Relaxed structures: P63/mmc TaS2(0001) on Pnma Pd3B(010)

6 cells of TaS2(0001) on 2 of Pd3B(010), with [1-100] along [100]; the film is strained by −2.6% and −4.9% in the plane and +2.9% along its normal. The learned potential PET-MAD placed the film on the substrate, for up to three pairs of terminations. DFT then relaxed up to 6 Å on each side of the interface, with the rest of the substrate held and the rest of the film rigid, and the same atoms of each slab alone.

The interface (16 B, 48 Pd, 24 S and 12 Ta atoms), relaxed in r2SCAN+rVV10:
100
Lattice="0 5.4737 0 -9.7034 0 0 0 0 40.32" pbc="T T F"
Pd -8.872 1.691 7.415
Pd -4.02 1.691 7.415
Pd -8.124 4.426 7.416
Pd -3.272 4.426 7.416
Pd -6.482 2.488 8.643
Pd -1.63 2.488 8.643
Pd -5.657 5.225 8.648
Pd -0.805 5.225 8.648
B -7.61 0.587 8.719
B -2.758 0.587 8.719
B -9.379 3.324 8.723
B -4.527 3.324 8.723
Pd -8.839 1.747 10.089
Pd -3.987 1.747 10.089
Pd -8.146 4.485 10.09
Pd -3.294 4.485 10.09
Pd -6.415 0.953 11.118
Pd -1.563 0.953 11.118
Pd -5.717 3.689 11.119
Pd -0.866 3.689 11.119
Pd -8.941 0.208 12.487
Pd -4.09 0.208 12.487
B -5.167 2.125 12.487
B -0.315 2.125 12.487
Pd -8.039 2.945 12.487
Pd -3.188 2.945 12.487
B -6.963 4.862 12.487
B -2.111 4.862 12.487
Pd -6.431 0.985 13.847
Pd -1.579 0.985 13.847
Pd -5.698 3.722 13.847
Pd -0.847 3.722 13.847
Pd -8.857 1.752 14.932
Pd -4.005 1.752 14.932
Pd -8.124 4.489 14.932
Pd -3.272 4.489 14.932
B -7.593 0.612 16.291
B -2.741 0.612 16.291
Pd -6.516 2.529 16.291
Pd -1.664 2.529 16.291
B -9.388 3.348 16.291
B -4.537 3.348 16.291
Pd -5.614 5.266 16.291
Pd -0.762 5.266 16.291
Pd -8.873 1.768 17.643
Pd -3.257 4.505 17.643
Pd -3.986 1.774 17.658
Pd -8.145 4.51 17.658
Pd -6.439 1.022 18.682
Pd -5.695 3.76 18.68
Pd -1.567 1.006 18.765
Pd -0.86 3.743 18.768
B -5.113 2.142 19.96
B -7.019 4.881 19.967
Pd -8.972 0.233 20.123
Pd -4.034 0.224 20.083
B -0.364 2.151 20.145
Pd -8.102 2.961 20.086
Pd -3.16 2.97 20.12
B -2.067 4.885 20.139
Pd -6.443 0.949 21.307
Pd -5.688 3.685 21.3
Pd -1.641 1.041 21.499
Pd -0.795 3.779 21.51
S -3.669 0.726 23.516
S -8.539 3.463 23.517
S -6.915 0.742 23.579
S -0.436 0.726 23.567
S -5.294 3.48 23.581
S -2.065 3.462 23.561
Ta -8.541 1.653 25.148
Ta -3.664 4.389 25.146
Ta -5.274 1.634 25.156
Ta -2.067 1.638 25.168
Ta -6.936 4.37 25.156
Ta -0.438 4.374 25.169
S -6.91 0.748 26.727
S -3.677 0.742 26.748
S -0.441 0.745 26.745
S -8.531 3.479 26.75
S -5.297 3.485 26.726
S -2.063 3.482 26.745
S -6.915 2.613 29.675
S -3.681 2.613 29.675
S -0.446 2.613 29.675
S -8.533 5.35 29.675
S -5.298 5.35 29.675
S -2.064 5.35 29.675
Ta -8.535 1.713 31.263
Ta -5.3 1.713 31.263
Ta -2.066 1.713 31.263
Ta -6.918 4.45 31.263
Ta -3.683 4.45 31.263
Ta -0.449 4.45 31.263
S -6.918 2.616 32.861
S -3.684 2.616 32.861
S -0.45 2.616 32.861
S -8.536 5.353 32.861
S -5.301 5.353 32.861
S -2.067 5.353 32.861

The strained slab of P63/mmc TaS2(0001) alone (24 S and 12 Ta atoms), relaxed in r2SCAN+rVV10:
36
Lattice="0 5.4737 0 -9.7034 0 0 0 0 22.4" pbc="T T F"
S -6.918 0.842 6.536
S -3.684 0.841 6.536
S -0.45 0.841 6.536
S -8.536 3.578 6.536
S -5.302 3.578 6.536
S -2.067 3.579 6.536
Ta -8.537 1.749 8.132
Ta -5.3 1.75 8.132
Ta -2.067 1.752 8.132
Ta -6.919 4.489 8.132
Ta -3.685 4.486 8.132
Ta -0.448 4.487 8.132
S -6.918 0.841 9.719
S -3.684 0.84 9.719
S -0.45 0.841 9.719
S -8.536 3.577 9.719
S -5.302 3.578 9.719
S -2.067 3.578 9.719
S -6.917 2.713 12.698
S -3.682 2.713 12.698
S -0.448 2.713 12.698
S -8.534 5.45 12.698
S -5.299 5.45 12.698
S -2.065 5.45 12.698
Ta -8.536 1.813 14.286
Ta -5.302 1.813 14.286
Ta -2.067 1.813 14.286
Ta -6.919 4.55 14.286
Ta -3.684 4.55 14.286
Ta -0.45 4.55 14.286
S -6.92 2.716 15.885
S -3.685 2.716 15.885
S -0.451 2.716 15.885
S -8.537 5.453 15.885
S -5.302 5.453 15.885
S -2.068 5.453 15.885
